Relaxed point defects in TiCaCu2O4 (P2/c)

Each is one defect in a periodic cell, named by the atoms that it adds and removes. Nearby atoms may have rearranged, and its site needn't be the most stable one. Unless it was free, the lattice is the bulk crystal's, which may come from another functional.

One O vacancy (Ca8Cu16O31Ti8, charge +2), loosely relaxed in r2SCAN:
63
Lattice="4.2909 -6.65 5.2153 4.2909 6.65 5.2153 -3.4407 0 10.435" pbc="T T T"
Cu 2.135 0.423 3.261
Cu 1.709 -2.018 3.907
O 3.47 -2.194 4.257
O 3.484 4.46 4.286
O 3.418 0.676 4.592
O -0.897 -0.687 5.849
Ti 3.695 -5.815 6.229
O 5.045 -4.499 6.203
O 5.078 2.205 6.234
Ca 3.847 -2.462 6.525
Ti 3.746 0.836 6.499
Cu 0.812 -0.648 6.558
Cu 0.844 2.169 6.586
Ca 3.899 4.192 6.556
O 2.611 -4.416 6.905
O 2.608 2.274 6.937
O 2.542 -0.644 7.183
O 4.27 0.607 8.454
O -1.689 0.66 8.465
O 4.239 -2.258 8.788
O 4.232 4.569 8.819
Cu 5.996 0.59 8.996
Ca 2.88 -4.104 9.128
Cu 6.012 -2.158 9.123
Cu 0.039 0.621 9.106
Cu 0.007 -2.091 9.163
Ti 3.071 -0.812 9.173
Ca 3.148 2.448 9.18
Ti 2.771 5.691 9.231
O 1.765 -2.174 9.51
O 1.716 4.258 9.545
O 7.694 0.732 9.634
O 1.739 0.675 9.807
O -2.631 -0.585 11.055
O 3.487 -0.64 11.105
O 3.393 -4.438 11.346
O 3.361 2.205 11.453
Cu -0.863 -0.632 11.597
Ti 2.082 0.819 11.736
Ti 2.176 -5.809 11.773
Ca 2.15 -2.455 11.753
Cu 5.12 2.13 11.826
Ca 2.126 4.109 11.804
Cu 5.188 -0.525 11.854
Cu -0.939 2.084 11.85
O 0.903 -4.453 12.065
O 0.842 2.207 12.149
O 0.822 -0.647 12.362
O 6.977 -0.505 12.501
O 2.557 0.624 13.7
O 2.526 -2.216 13.99
O 2.54 4.425 14.025
Ca 1.335 -4.118 14.316
Cu 4.281 -2.161 14.324
Cu 4.299 0.577 14.298
Ti 1.306 5.79 14.291
Ti 1.324 -0.814 14.404
Ca 1.321 2.471 14.411
O 6.022 0.635 14.967
O 1.713 -0.662 16.3
Cu 3.423 -0.614 16.97
Cu 3.41 2.112 16.994
O 5.149 -0.668 17.611

One O vacancy (Ca8Cu16O31Ti8, charge +1, atomic moments summing to 0.6 μB), loosely relaxed in r2SCAN:
63
Lattice="4.2909 -6.65 5.2153 4.2909 6.65 5.2153 -3.4407 0 10.435" pbc="T T T"
Cu 1.718 0.63 3.635
Cu 1.7 -1.984 3.882
O 3.464 -2.195 4.239
O 3.407 0.67 4.564
O -0.9 -0.69 5.858
O 5.07 2.208 6.211
Ti 3.788 -5.797 6.305
Ca 3.806 -2.465 6.501
Cu 0.826 -0.621 6.517
Ti 3.757 0.824 6.472
Cu 0.842 2.14 6.545
Ca 3.88 4.187 6.542
O 2.62 -4.443 6.942
O 2.603 2.261 6.915
O 2.547 -0.632 7.171
O -1.691 0.647 8.466
O 4.288 0.61 8.452
O 4.293 -2.227 8.744
O 4.218 4.491 8.809
Cu 6.016 0.586 9.026
Cu 0.073 -2.162 9.053
Cu 6.068 -2.175 9.053
Cu 0.043 0.594 9.091
Ca 3.072 -4.152 9.152
Ti 3.091 -0.822 9.167
Ca 3.117 2.437 9.165
Ti 2.831 5.716 9.195
O 1.825 -2.235 9.454
O 1.715 4.307 9.518
O 7.714 0.703 9.696
O 1.737 0.649 9.803
O 3.478 -0.668 11.095
O -2.608 -0.618 11.058
O 3.37 -4.432 11.403
O 3.366 2.203 11.444
Ca 2.088 -2.461 11.716
Ti 2.076 0.824 11.74
Ti 2.15 -5.83 11.757
Cu -0.938 -0.565 11.842
Cu 5.178 -0.548 11.847
Ca 2.11 4.118 11.779
Cu -0.961 2.096 11.934
Cu 5.118 2.116 11.887
O 0.883 -4.463 12.059
O 0.845 2.204 12.145
O 0.824 -0.63 12.389
O 6.962 -0.538 12.482
O 2.578 0.633 13.695
O 2.512 -2.206 13.957
O 2.582 4.42 13.995
Ca 1.321 -4.124 14.297
Cu 4.273 -2.12 14.287
Cu 4.329 0.615 14.271
Ti 1.355 5.788 14.317
Ti 1.29 -0.804 14.37
Ca 1.334 2.467 14.394
O 0.085 4.442 14.701
O 6.048 0.652 14.96
O 1.703 -0.66 16.288
O 1.618 -4.427 16.559
Cu 3.409 -0.631 16.983
Cu 3.394 2.105 16.984
O 5.143 -0.667 17.617

One Ca vacancy (Ca7Cu16O32Ti8, charge -2), loosely relaxed in r2SCAN:
63
Lattice="4.2909 -6.65 5.2153 4.2909 6.65 5.2153 -3.4407 0 10.435" pbc="T T T"
O -0.01 0.61 3.273
Cu 1.677 -2.143 3.91
Cu 1.705 0.607 3.922
O 3.423 0.667 4.564
O -0.878 -0.631 5.868
Ti 3.869 -5.835 6.522
Cu 0.83 -0.578 6.538
Ti 3.863 0.744 6.517
Cu 0.86 2.167 6.453
Ca 3.859 4.145 6.518
O 2.57 -4.587 6.808
O 2.62 2.23 6.843
O 2.532 -0.56 7.196
O -1.728 0.696 8.482
O 4.302 0.661 8.474
O 4.203 4.404 8.803
O 4.284 -2.164 8.872
Ca 3.077 -4.093 8.961
Cu 6.046 -2.151 9.115
Cu 0.014 -2.135 9.119
Ti 3.027 -0.86 9.053
Cu -0.015 0.629 9.139
Cu 6.021 0.607 9.115
Ca 2.948 2.461 9.097
Ti 2.974 5.831 9.12
O 1.771 -2.241 9.47
O 1.733 4.432 9.506
O 1.696 0.647 9.799
O 7.738 0.612 9.762
O -2.568 -0.724 11.06
O 3.418 -0.627 11.086
O 3.381 -4.399 11.308
O 3.361 2.247 11.343
Ti 2.143 -5.766 11.738
Ca 2.14 -2.463 11.735
Cu -0.854 -0.635 11.729
Cu 5.13 -0.638 11.749
Ti 2.144 0.809 11.736
Cu 5.115 2.095 11.685
Ca 2.147 4.182 11.737
Cu -0.825 2.101 11.777
O 0.928 2.254 12.125
O 0.904 -4.396 12.161
O 6.846 -0.723 12.41
O 0.862 -0.622 12.383
O 2.594 0.647 13.674
O 2.509 -2.241 14
O 2.547 4.431 13.97
Cu 4.304 0.628 14.331
Ti 1.301 5.837 14.344
Cu 4.267 -2.136 14.352
Ti 1.257 -0.853 14.412
Ca 1.34 2.459 14.373
Ca 1.204 -4.09 14.507
O -0.001 -2.155 14.598
O 0.079 4.408 14.664
O 6.015 0.697 14.991
O 1.751 -0.559 16.27
O 1.665 2.227 16.631
O 1.72 -4.585 16.655
Cu 3.452 -0.578 16.93
Cu 3.423 2.167 17.025
O 5.16 -0.63 17.597

One Cu vacancy (Ca8Cu15O32Ti8, charge -1), loosely relaxed in r2SCAN:
63
Lattice="4.2909 -6.65 5.2153 4.2909 6.65 5.2153 -3.4407 0 10.435" pbc="T T T"
O -0.056 0.635 3.243
Cu 1.716 -2.212 3.909
O 3.473 -2.218 4.265
O 3.483 4.419 4.256
O 3.497 0.637 4.578
O -0.862 -0.637 5.867
Ti 3.819 0.812 6.436
Ca 3.863 -2.488 6.521
Ca 3.853 4.163 6.513
Ti 3.907 -5.838 6.607
Cu 0.821 -0.63 6.596
Cu 0.823 2.168 6.603
O 2.637 -4.428 6.866
O 2.602 2.224 6.867
O 2.564 -0.652 7.166
O 4.291 0.637 8.475
O -1.722 0.654 8.474
O 4.24 -2.233 8.775
O 4.249 4.427 8.77
Ca 3.002 -4.178 9.132
Cu -0.002 -2.12 9.124
Cu 6.009 -2.108 9.118
Ti 3.024 -0.807 9.113
Cu -0.003 0.626 9.127
Cu 6.011 0.62 9.123
Ca 3.008 2.48 9.113
Ti 3.046 5.858 9.098
O 1.765 -2.211 9.476
O 1.767 4.444 9.47
O 7.731 0.639 9.774
O 1.717 0.657 9.781
O -2.58 -0.654 11.084
O 3.425 -0.649 11.071
O 3.365 -4.416 11.396
O 3.398 2.221 11.374
Ti 2.133 -5.822 11.736
Ca 2.126 -2.465 11.749
Cu -0.839 -0.627 11.661
Cu 5.147 -0.647 11.706
Ti 2.15 0.828 11.737
Cu 5.168 2.142 11.707
Cu -0.833 2.168 11.653
Ca 2.152 4.183 11.725
O 0.883 -4.426 12.093
O 0.917 2.236 12.069
O 6.851 -0.686 12.359
O 0.847 -0.634 12.383
O 2.582 0.652 13.67
O 2.518 -2.209 13.999
O 2.52 4.436 13.993
Cu 4.288 -2.157 14.342
Cu 4.29 0.601 14.34
Ca 1.287 2.474 14.328
Ti 1.256 5.843 14.348
Ca 1.28 -4.168 14.352
Ti 1.234 -0.792 14.363
O 5.995 0.656 15.016
O 1.718 -0.69 16.322
O 1.679 -4.43 16.6
O 1.643 2.221 16.6
Cu 3.421 -0.644 16.981
Cu 3.402 2.141 16.98
O 5.144 -0.647 17.609

One Ti vacancy (Ca8Cu16O32Ti7, charge -4), loosely relaxed in r2SCAN:
63
Lattice="4.2909 -6.65 5.2153 4.2909 6.65 5.2153 -3.4407 0 10.435" pbc="T T T"
O 0.009 0.498 3.593
Cu 1.701 -2.192 3.926
Cu 1.718 0.609 4.087
O 3.475 -2.17 4.224
O 3.496 4.347 4.256
O 3.469 0.689 4.578
O -0.908 -0.685 5.965
O 5.1 2.283 6.215
Cu 0.855 2.164 6.439
Ca 3.846 -2.399 6.512
Ti 3.845 0.886 6.515
Ca 3.859 4.338 6.518
Cu 0.816 -0.628 6.576
O 2.616 2.299 6.827
O 2.418 -3.949 6.945
O 2.543 -0.562 7.191
O -1.708 0.649 8.457
O 4.26 0.677 8.455
O 4.25 -2.175 8.802
O 4.233 4.346 8.775
Cu 6.016 0.606 8.928
Ca 3.085 -4.262 8.973
Cu 0.009 -2.201 9.058
Cu 6.029 -2.204 9.085
Ti 2.966 -0.852 9.129
Cu 0 0.578 9.095
Ca 2.959 2.483 9.092
Ti 3.01 5.849 9.081
O 7.721 0.507 9.442
O 1.761 -2.234 9.503
O 1.737 4.326 9.571
O 1.695 0.641 9.782
O -2.393 -0.818 10.894
O 3.403 -0.682 11.067
O 3.376 -4.432 11.329
O 3.339 2.155 11.325
Cu -0.782 -0.678 11.648
Ti 2.141 -5.874 11.736
Ca 2.136 -2.547 11.734
Ti 2.13 0.798 11.733
Cu 5.058 2.397 11.747
Ca 2.123 4.132 11.734
Cu 5.054 -0.689 11.838
Cu -0.799 2.384 11.76
O 0.903 -4.429 12.139
O 0.927 2.154 12.161
O 0.877 -0.679 12.4
O 6.674 -0.816 12.572
O 2.591 0.628 13.69
O 2.551 4.33 13.888
O 2.527 -2.245 13.964
Ti 1.334 -0.854 14.345
Cu 4.281 -2.2 14.396
Cu 4.292 0.581 14.36
Ca 1.353 2.485 14.383
Ti 1.271 5.851 14.384
Ca 1.213 -4.258 14.499
O 5.995 0.65 15.011
O 1.727 -0.572 16.277
O 1.846 -3.949 16.543
Cu 3.451 -0.622 16.906
Cu 3.421 2.159 17.039
O 5.179 -0.676 17.502

One interstitial O atom (Ca8Cu16O33Ti8, charge -2), loosely relaxed in r2SCAN:
65
Lattice="4.2909 -6.65 5.2153 4.2909 6.65 5.2153 -3.4407 0 10.435" pbc="T T T"
O 0.014 0.66 3.247
Cu 1.768 0.69 3.799
Cu 1.792 -2.11 3.853
O 3.45 0.732 4.528
O -0.9 -0.696 5.894
O 5.049 -4.438 6.21
O 5.105 2.256 6.212
Ti 3.836 -5.812 6.5
Ca 3.906 -2.461 6.515
Ti 3.869 0.821 6.477
Ca 3.793 4.188 6.494
Cu 0.816 -0.646 6.582
Cu 0.85 2.17 6.595
O 2.587 -4.398 6.893
O 2.623 2.228 6.906
O 2.57 -0.642 7.166
O 4.331 0.627 8.458
O -1.623 0.678 8.502
O 4.326 4.452 8.726
O 4.299 -2.216 8.764
Cu 0.054 -2.118 8.929
Cu 6.086 -2.16 9.04
Cu 6.094 0.609 9.003
Ca 3.059 -4.172 9.133
Ti 3.056 -0.81 9.118
Cu 0.104 0.658 9.089
Ca 3.145 2.497 9.147
Ti 3.044 5.81 9.142
O 1.842 4.411 9.332
O 1.794 -2.213 9.412
O 1.798 0.688 9.775
O 7.77 0.691 9.757
O -2.593 -0.657 11.081
O 3.444 -0.68 11.065
O 3.388 -4.4 11.392
O 3.339 2.297 11.415
Ca 1.728 4.158 11.634
Ca 2.083 -2.474 11.678
Ti 2.152 -5.828 11.763
Cu 5.118 -0.641 11.824
Cu -0.904 -0.499 11.81
Ti 2.168 0.837 11.752
Cu -0.884 2.249 11.823
Cu 5.094 2.21 11.835
O 0.914 -4.416 12.142
O 0.897 2.054 12.241
O 0.844 -0.652 12.367
O 6.86 -0.621 12.397
O 2.638 0.62 13.698
O 2.512 -2.16 13.86
O 2.564 4.462 13.866
Ti 1.297 -0.816 14.295
Cu 4.353 0.561 14.321
Ti 1.349 5.85 14.334
Ca 1.439 -4.135 14.384
Cu 4.283 -2.155 14.394
Ca 1.46 2.493 14.383
O 0.09 -2.244 14.71
O 0.116 4.414 14.666
O 6.046 0.664 15.016
O 3.822 -2.567 16.315
O 1.655 -0.585 16.26
Cu 3.399 -0.74 16.967
Cu 3.419 2.067 17.081
O 5.141 -0.491 17.691

One interstitial O atom (Ca8Cu16O33Ti8, charge -1, atomic moments summing to 1 μB), relaxed in r2SCAN:
65
Lattice="4.2909 -6.65 5.2153 4.2909 6.65 5.2153 -3.4407 0 10.435" pbc="T T T"
O 0.002 0.651 3.24
Cu 1.73 0.654 3.847
Cu 1.77 -2.109 3.89
O 3.515 -2.224 4.296
O 3.43 0.723 4.529
O -0.892 -0.697 5.889
O 5.078 -4.477 6.181
O 5.097 2.243 6.2
Ti 3.796 -5.811 6.492
Ca 4.005 -2.457 6.526
Ti 3.82 0.835 6.462
Ca 3.826 4.193 6.502
Cu 0.831 -0.659 6.566
Cu 0.846 2.148 6.593
O 2.615 -4.372 6.879
O 2.617 2.244 6.898
O 2.591 -0.653 7.142
O 4.322 0.634 8.439
O -1.642 0.681 8.493
O 4.306 4.447 8.742
O 4.306 -2.208 8.785
Cu 0.06 -2.123 8.945
Cu 6.054 0.617 9.046
Ca 3.067 -4.166 9.13
Cu 6.084 -2.145 9.103
Ti 3.048 -0.808 9.107
Cu 0.093 0.642 9.074
Ca 3.118 2.496 9.142
Ti 3.042 5.804 9.154
O 1.801 -2.213 9.415
O 1.812 4.422 9.364
O 1.788 0.676 9.769
O 7.742 0.671 9.766
O -2.569 -0.651 11.076
O 3.448 -0.667 11.059
O 3.386 -4.41 11.394
O 3.358 2.292 11.407
Ti 2.149 -5.821 11.744
Ca 2.107 -2.473 11.687
Ti 2.198 0.832 11.748
Ca 1.771 4.164 11.657
Cu 5.144 -0.608 11.758
Cu -0.878 -0.549 11.781
Cu 5.124 2.214 11.792
Cu -0.865 2.251 11.783
O 0.905 -4.412 12.105
O 0.905 2.069 12.195
O 0.854 -0.652 12.37
O 6.866 -0.623 12.383
O 2.641 0.62 13.677
O 2.501 -2.188 13.895
O 2.57 4.451 13.876
Ti 1.301 -0.828 14.301
Cu 4.361 0.575 14.292
Ca 1.357 -4.153 14.358
Ca 1.438 2.483 14.371
Ti 1.377 5.841 14.354
Cu 4.254 -2.185 14.476
O 0.125 4.429 14.671
O 6.044 0.666 15.01
O 1.693 -0.559 16.244
O 3.747 -2.542 16.475
Cu 3.423 -0.685 16.957
Cu 3.415 2.109 17.034
O 5.147 -0.5 17.682

One interstitial Ca atom (Ca9Cu16O32Ti8, charge +2), loosely relaxed in r2SCAN:
65
Lattice="4.2909 -6.65 5.2153 4.2909 6.65 5.2153 -3.4407 0 10.435" pbc="T T T"
O 0.023 0.662 3.279
Cu 1.628 -2.184 3.933
Cu 1.692 0.606 4.039
O 3.468 4.412 4.216
O 3.392 -2.217 4.291
O 3.447 0.64 4.59
O -0.84 -0.633 5.838
Cu 0.927 -0.644 6.368
Cu 0.917 2.099 6.444
Ca 3.917 -2.471 6.522
Ca 3.787 4.176 6.501
Ti 3.971 -5.823 6.589
Ti 3.993 0.827 6.561
O 2.718 -4.428 6.824
O 2.667 2.185 6.84
O 2.589 -0.666 7.161
Cu 0.278 0.543 8.381
O -1.657 0.675 8.526
O 4.316 0.651 8.495
O 4.225 -2.219 8.785
O 4.163 4.421 8.774
Cu 6.014 -2.184 8.983
Ca 2.953 -4.171 9.114
Ti 2.955 -0.833 9.092
Ca 2.933 2.479 9.098
Ti 2.912 5.823 9.113
Cu 6.019 0.593 9.22
Cu -0.021 -2.209 9.268
O 1.754 -2.217 9.541
O 1.696 4.442 9.519
O 1.627 0.635 9.772
O 7.775 0.595 9.836
Ca -0.619 0.758 10.886
O -2.464 -0.703 11.133
O 3.44 -0.585 11.07
O 3.436 -4.438 11.361
O 3.443 2.238 11.356
Cu 5.237 2.158 11.647
Cu 5.169 -0.524 11.706
Ti 2.19 -5.805 11.758
Ca 2.28 -2.461 11.784
Ti 2.269 0.859 11.757
Ca 2.236 4.18 11.759
Cu -0.958 -1.647 12.042
O 0.839 2.227 12.03
Cu -0.863 3.254 12.036
O 0.95 -4.394 12.079
O 0.749 -0.687 12.363
O 6.87 -0.604 12.391
O 2.56 0.644 13.645
O 2.532 4.429 14.037
O 2.447 -2.212 14.063
Ca 1.161 -4.161 14.337
Ti 1.164 -0.82 14.287
Cu 4.274 0.604 14.333
Ca 1.275 2.464 14.331
Ti 1.257 5.81 14.324
Cu 4.192 -2.133 14.525
O 5.978 0.652 15.028
O 1.742 -0.635 16.287
O 1.876 -4.465 16.607
O 1.714 2.264 16.596
Cu 3.458 -0.792 16.934
Cu 3.48 2.374 16.927
O 5.171 -0.653 17.619

One interstitial Ca atom (Ca9Cu16O32Ti8, charge +1, atomic moments summing to 0.8 μB), loosely relaxed in r2SCAN:
65
Lattice="4.2909 -6.65 5.2153 4.2909 6.65 5.2153 -3.4407 0 10.435" pbc="T T T"
O -0.006 0.666 3.292
Cu 1.634 -2.179 3.957
Cu 1.665 0.643 4.038
O 3.395 -2.212 4.327
O 3.48 4.433 4.253
O 3.417 0.665 4.568
O -0.849 -0.645 5.856
Cu 0.924 -0.655 6.382
Cu 0.914 2.106 6.433
Ca 4.011 -2.477 6.544
Ti 3.987 0.831 6.537
Ca 3.785 4.184 6.506
Ti 3.975 -5.826 6.582
O 2.729 -4.406 6.822
O 2.66 2.195 6.844
O 2.605 -0.682 7.149
Cu 0.301 0.579 8.384
O -1.623 0.716 8.544
O 4.322 0.651 8.477
O 4.224 -2.224 8.811
O 4.171 4.426 8.784
Cu 6.048 -2.191 8.894
Ca 2.929 -4.171 9.114
Ti 2.966 -0.845 9.085
Ca 2.955 2.476 9.097
Ti 2.904 5.822 9.118
Cu -0.026 -2.206 9.244
Cu 6.019 0.585 9.21
O 1.745 -2.216 9.542
O 1.693 4.429 9.5
O 1.655 0.634 9.761
O 7.766 0.599 9.842
Ca -0.616 0.731 10.885
O 3.446 -0.591 11.068
O -2.458 -0.713 11.169
O 3.433 -4.434 11.355
O 3.446 2.254 11.362
Cu 5.244 2.173 11.649
Cu 5.167 -0.52 11.712
Ca 2.164 4.179 11.746
Ti 2.194 -5.813 11.785
Ca 2.279 -2.457 11.787
Ti 2.273 0.862 11.761
Cu -0.848 3.311 11.94
O 0.844 2.167 12.002
O 0.946 -4.391 12.083
Cu -0.949 -1.668 12.061
O 0.753 -0.699 12.363
O 6.86 -0.614 12.403
O 2.556 0.653 13.655
O 2.531 4.414 14.006
O 2.436 -2.22 14.059
Ca 1.152 -4.161 14.34
Ti 1.171 -0.813 14.305
Ca 1.233 2.479 14.305
Ti 1.264 5.814 14.33
Cu 4.264 0.595 14.352
Cu 4.166 -2.164 14.612
O 5.969 0.642 15.04
O 1.73 -0.58 16.251
O 1.879 -4.536 16.578
O 1.708 2.276 16.57
Cu 3.476 2.372 16.915
Cu 3.452 -0.883 16.95
O 5.184 -0.607 17.652

One interstitial Cu atom (Ca8Cu17O32Ti8, charge +1), relaxed in r2SCAN:
65
Lattice="4.2909 -6.65 5.2153 4.2909 6.65 5.2153 -3.4407 0 10.435" pbc="T T T"
O 0.018 0.619 3.262
Cu 1.789 -2.119 3.816
Cu 1.749 0.594 3.873
O 3.487 4.435 4.244
O 3.443 0.67 4.568
O -0.843 -0.625 5.833
O 5.096 -4.422 6.231
O 5.083 2.237 6.183
Ti 3.859 -5.828 6.526
Ca 3.822 -2.485 6.502
Cu 0.849 -0.586 6.532
Ti 3.85 0.841 6.508
Ca 3.795 4.173 6.502
Cu 0.82 2.165 6.744
O 2.636 -4.437 6.931
O 2.62 2.202 6.972
O 2.565 -0.646 7.172
O 4.367 0.58 8.432
O -1.686 0.594 8.451
O 4.3 4.493 8.741
O 4.259 -2.198 8.757
Cu 6.031 -2.134 9.046
Cu 0.069 0.506 8.986
Cu 6.095 0.589 9.047
Cu 0.028 -2.17 9.121
Ti 3.007 -0.825 9.083
Ti 3.021 5.839 9.117
Ca 3.122 -4.172 9.176
Ca 3.362 2.466 9.174
O 1.792 -2.23 9.455
O 1.798 4.329 9.498
O 1.761 0.727 9.748
O 7.776 0.688 9.78
Cu 0.624 2.588 9.979
O -2.591 -0.656 11.102
O 3.406 -0.64 11.087
O 3.417 2.233 11.442
O 3.365 -4.412 11.462
Ti 2.108 -5.811 11.739
Ca 2.044 -2.473 11.717
Cu -0.889 -0.6 11.798
Cu 5.104 -0.607 11.803
Ti 2.229 0.794 11.786
Ca 2.259 4.219 11.795
Cu 5.16 2.137 11.869
Cu -0.889 2.166 11.86
O 0.877 -4.44 12.146
O 0.917 2.268 12.052
O 0.851 -0.577 12.387
O 6.836 -0.645 12.406
O 2.599 0.684 13.695
O 2.57 -2.141 13.927
O 2.546 4.434 14.047
Cu 4.348 -2.015 14.211
Cu 4.328 0.665 14.316
Ca 1.298 2.499 14.347
Ca 1.461 -4.164 14.383
Ti 1.287 -0.815 14.357
Ti 1.283 5.834 14.357
O 0.101 -2.247 14.66
O 6.026 0.666 14.998
O 1.716 -0.661 16.275
Cu 3.422 -0.625 16.972
Cu 3.395 2.142 17.04
O 5.15 -0.66 17.609

One interstitial Ti atom (Ca8Cu16O32Ti9, charge +4), loosely relaxed in r2SCAN:
65
Lattice="4.2909 -6.65 5.2153 4.2909 6.65 5.2153 -3.4407 0 10.435" pbc="T T T"
O 0.049 0.625 3.234
Cu 1.838 -2.182 3.747
Cu 1.787 0.539 3.811
O 3.473 4.509 4.263
O 3.463 0.616 4.545
O -0.779 -0.481 5.796
O 4.983 -4.468 6.221
Ca 3.703 -2.502 6.414
Ti 3.696 -5.802 6.464
Cu 0.893 -0.436 6.494
Ca 3.802 4.133 6.541
Ti 3.875 0.889 6.596
Cu 0.749 2.269 6.685
O 2.533 2.21 6.916
O 2.529 -4.443 6.955
O 2.543 -0.637 7.187
O -1.76 0.449 8.388
O 4.275 0.703 8.507
O 4.269 -2.151 8.662
O 4.276 4.404 8.838
Cu 6.036 -2.052 8.993
Ti 2.957 -0.883 9.024
Cu -0.009 0.443 9.094
Cu 6.021 0.664 9.107
Ti 3.196 5.913 9.111
Ca 3.202 -4.132 9.178
Ca 2.901 2.459 9.193
Cu 0.009 -2.239 9.283
O 1.791 -2.292 9.495
O 1.693 4.46 9.638
O 7.747 0.665 9.766
O 1.691 0.553 9.878
O 3.459 -0.849 11.138
O -2.562 -0.677 11.156
O 3.315 2.119 11.434
O 3.276 -4.352 11.503
Ti 2.044 -5.813 11.63
Ca 1.826 -2.547 11.746
Cu 5.186 -0.708 11.716
Ti 2.361 0.533 11.712
Cu -0.845 -0.568 11.809
Cu -1.008 2.306 11.818
O 0.656 3.028 11.789
Cu 5.068 1.973 11.866
Ca 2.813 4.249 11.931
O 0.782 -4.536 12.178
O 6.86 -0.676 12.427
O 0.885 -0.542 12.428
Cu 4.576 -2.386 13.372
O 2.589 0.65 13.713
O 2.539 4.328 14.138
Cu 4.348 0.741 14.248
Ca 1.132 2.514 14.182
Ca 1.525 -4.227 14.379
O 0.231 -2.246 14.499
Ti 1.332 -0.711 14.479
O 3.012 -2.205 14.567
Ti 1.399 5.783 14.556
O 6.047 0.721 14.94
Ti 4.451 -2.19 15.913
O 1.621 -0.621 16.406
O 1.591 2.255 16.511
Cu 3.319 2.175 17.007
O 5.09 -0.851 17.144
Cu 3.254 -0.389 17.27

O in place of one Ca atom (Ca7Cu16O33Ti8, charge -2), loosely relaxed in r2SCAN:
64
Lattice="4.2909 -6.65 5.2153 4.2909 6.65 5.2153 -3.4407 0 10.435" pbc="T T T"
O 0.03 0.621 3.284
Cu 1.633 -2.084 3.905
Cu 1.734 0.663 3.966
O 3.464 0.731 4.569
O -0.861 -0.592 5.866
Cu 0.889 2.194 6.385
Ti 4.1 -6.017 6.545
O 2.782 -3.359 6.538
Cu 0.858 -0.547 6.524
Ti 3.887 0.752 6.529
Ca 3.871 4.114 6.526
O 2.533 -4.819 6.754
O 2.634 2.244 6.833
O 2.547 -0.503 7.216
O -1.72 0.72 8.472
O 4.324 0.707 8.496
Ca 3.082 -3.997 8.799
O 4.162 4.426 8.822
O 4.314 -2.094 8.936
Cu 0.03 -2.094 9.137
Ti 3.041 -0.813 9.075
Cu -0.017 0.638 9.142
Ca 2.915 2.488 9.082
Ti 2.933 5.876 9.124
Cu 6.068 -2.147 9.176
Cu 6.042 0.618 9.154
O 1.786 -2.196 9.489
O 1.706 4.474 9.507
O 7.782 0.571 9.78
O 1.693 0.674 9.806
O -2.52 -0.785 11.068
O 3.431 -0.606 11.104
O 3.41 -4.35 11.248
O 3.347 2.28 11.313
Cu 5.061 1.902 11.625
Ca 2.162 -2.456 11.746
Cu -0.801 -0.666 11.702
Ti 2.15 0.829 11.728
Ca 2.189 4.202 11.723
Ti 2.227 -5.701 11.754
Cu 5.156 -0.657 11.752
Cu -0.799 2.1 11.801
O 0.95 2.287 12.15
O 0.931 -4.387 12.191
O 6.888 -0.712 12.39
O 0.9 -0.589 12.356
O 2.618 0.665 13.673
O 2.573 4.478 13.948
O 2.479 -2.248 14.031
Ti 1.26 5.845 14.244
Cu 4.329 0.648 14.326
Cu 4.235 -2.108 14.384
Ti 1.28 -0.799 14.391
Ca 1.416 2.49 14.389
O -0.044 -2.013 14.478
Ca 1.028 -3.992 14.609
O 0.106 4.391 14.669
O 6.04 0.737 14.975
O 1.753 -0.55 16.271
O 1.749 -4.623 16.659
O 1.7 2.237 16.651
Cu 3.454 -0.569 16.916
Cu 3.456 2.175 17.042
O 5.162 -0.629 17.577

O in place of one Ca atom (Ca7Cu16O33Ti8, charge -4), loosely relaxed in r2SCAN:
64
Lattice="4.2909 -6.65 5.2153 4.2909 6.65 5.2153 -3.4407 0 10.435" pbc="T T T"
O -0.059 0.627 3.269
Cu 1.673 0.674 3.895
O 3.395 0.637 4.547
Cu 1.661 -2.394 4.704
O -0.858 -0.658 5.899
O 4.873 -4.489 6.372
Cu 0.986 2.278 6.359
Ti 3.698 -5.986 6.46
Ti 3.884 0.752 6.531
O 2.07 -2.615 6.602
Ca 4.193 4.118 6.57
Cu 0.846 -0.998 6.67
O 2.749 2.36 6.777
O 2.513 -0.242 7.355
Ca 3.08 -3.816 8.324
O -1.662 0.672 8.453
O 4.398 0.779 8.496
O 4.375 -2.022 8.848
O 4.382 4.405 8.852
Cu 0.102 -2.172 8.965
Cu 6.138 0.68 9
Ti 3.097 -0.738 9.122
Cu 0.04 0.589 9.115
Ca 2.985 2.5 9.083
Cu 6.129 -2.118 9.151
Ti 3.152 5.788 9.152
O 1.856 -2.156 9.481
O 1.794 4.414 9.491
O 7.824 0.606 9.689
O 1.725 0.704 9.826
O -2.474 -0.682 11.007
O 3.497 -0.563 11.126
O 3.5 -4.421 11.244
O 3.273 2.257 11.396
Ti 2.249 -5.742 11.614
Cu -0.765 -0.571 11.627
Ca 2.282 -2.486 11.698
Ca 2.006 4.171 11.706
Cu 5.205 -0.763 11.831
Ti 2.13 0.843 11.763
Cu 4.913 2.934 11.759
O 6.449 1.438 11.938
Cu -1.067 2.108 11.959
O 0.755 2.204 12.14
O 1.018 -4.375 12.157
O 0.912 -0.665 12.342
O 6.969 -0.988 12.413
O 2.596 0.668 13.674
O 2.591 4.383 13.915
O 2.565 -2.23 13.992
Cu 4.337 -2.103 14.289
Ti 1.398 5.831 14.292
O 0.009 -2.22 14.42
Ti 1.194 -0.902 14.368
Cu 4.285 0.596 14.395
Ca 1.305 2.441 14.364
Ca 1.307 -4.102 14.519
O 0.158 4.41 14.724
O 6.009 0.656 15.003
O 1.699 -0.616 16.27
O 1.799 2.161 16.566
Cu 3.412 -0.588 16.95
Cu 3.553 2.094 16.972
O 5.138 -0.631 17.609
